Relaxed structures: Fm-3m BaS(100) on P63/m PrBr3(11-20)

3 cells of BaS(100) on 1 of PrBr3(11-20), with [011] along [0001]; the film is strained by +1.4% and −1.7% in the plane and +0.3% along its normal. The learned potential PET-MAD placed the film on the substrate, for up to three pairs of terminations. DFT then relaxed up to 6 Å on each side of the interface, with the rest of the substrate held and the rest of the film rigid, and the same atoms of each slab alone.

The interface (18 Ba, 30 Br, 10 Pr and 18 S atoms), relaxed in r2SCAN+rVV10:
76
Lattice="4.4416 0 0 0 13.7427 0 0 0 51.84" pbc="T T F"
Br 3.335 11.335 6.553
Br 1.114 0.577 7.279
Br 1.112 4.038 7.572
Pr 1.109 11.469 8.583
Pr 3.33 2.319 8.663
Br 3.334 9.444 9.438
Br 3.331 13.158 9.86
Br 3.333 4.829 10.488
Br 1.112 2.034 10.767
Br 1.112 7.454 11.365
Br 1.11 11.096 11.753
Pr 1.11 4.581 12.627
Pr 3.331 9.162 12.627
Br 3.331 2.639 13.469
Br 3.331 6.28 13.888
Br 3.331 11.694 14.492
Br 1.11 8.919 14.73
Br 1.11 0.591 15.334
Br 1.11 4.232 15.753
Pr 3.331 2.29 16.595
Pr 1.11 11.452 16.595
Br 3.331 9.511 17.436
Br 3.331 13.152 17.855
Br 3.331 4.823 18.46
Br 1.11 2.048 18.697
Br 1.11 7.462 19.301
Br 1.11 11.103 19.721
Pr 1.11 4.581 20.562
Pr 3.331 9.162 20.562
Br 3.32 2.625 21.393
Br 3.33 6.283 21.803
Br 3.346 11.656 22.445
Br 1.126 8.903 22.707
Br 1.082 0.501 23.225
Br 1.082 4.26 23.684
Pr 3.264 2.208 24.452
Pr 1.146 11.405 24.54
Br 3.416 9.679 25.641
Br 3.323 13.177 25.872
Br 0.976 2.338 26.465
S 2.643 6.816 29.318
Ba 0.39 9.104 29.277
S 2.59 11.41 29.28
Ba 0.432 13.727 29.325
S 2.714 2.252 29.448
Ba 0.452 4.534 29.354
S 0.417 9.121 32.444
Ba 2.647 2.245 32.517
S 0.427 4.547 32.489
Ba 2.643 6.833 32.472
Ba 2.638 11.406 32.456
S 0.422 13.687 32.474
S 2.642 2.247 35.684
Ba 0.421 4.537 35.684
S 2.642 6.828 35.684
Ba 0.421 9.118 35.684
S 2.642 11.409 35.684
Ba 0.421 13.699 35.684
Ba 2.642 2.247 38.888
S 0.421 4.537 38.888
Ba 2.642 6.828 38.888
S 0.421 9.118 38.888
Ba 2.642 11.409 38.888
S 0.421 13.699 38.888
S 2.644 2.252 42.105
Ba 0.426 4.541 42.096
S 2.644 6.833 42.105
Ba 0.426 9.122 42.096
S 2.644 11.414 42.105
Ba 0.426 13.703 42.096
Ba 2.646 2.247 45.236
S 0.424 4.54 45.23
Ba 2.646 6.828 45.236
S 0.424 9.12 45.23
Ba 2.646 11.409 45.236
S 0.424 13.701 45.23

The strained slab of Fm-3m BaS(100) alone (18 Ba and 18 S atoms), relaxed in r2SCAN+rVV10:
36
Lattice="4.4416 0 0 0 13.7427 0 0 0 30.24" pbc="T T F"
S 2.646 2.246 7.176
Ba 0.424 4.535 7.17
S 2.645 6.827 7.178
Ba 0.421 9.116 7.168
S 2.644 11.408 7.177
Ba 0.423 13.698 7.166
Ba 2.638 2.244 10.312
S 0.415 4.538 10.305
Ba 2.634 6.828 10.311
S 0.415 9.12 10.305
Ba 2.638 11.407 10.31
S 0.416 13.701 10.304
S 2.636 2.244 13.523
Ba 0.416 4.535 13.523
S 2.636 6.825 13.523
Ba 0.416 9.115 13.523
S 2.636 11.406 13.523
Ba 0.416 13.696 13.523
Ba 2.636 2.244 16.726
S 0.416 4.535 16.726
Ba 2.636 6.825 16.726
S 0.416 9.115 16.726
Ba 2.636 11.406 16.726
S 0.416 13.696 16.726
S 2.638 2.25 19.943
Ba 0.42 4.539 19.935
S 2.638 6.831 19.943
Ba 0.42 9.12 19.935
S 2.638 11.412 19.943
Ba 0.42 13.7 19.935
Ba 2.64 2.244 23.074
S 0.418 4.537 23.068
Ba 2.64 6.825 23.074
S 0.418 9.118 23.068
Ba 2.64 11.406 23.074
S 0.418 13.698 23.068
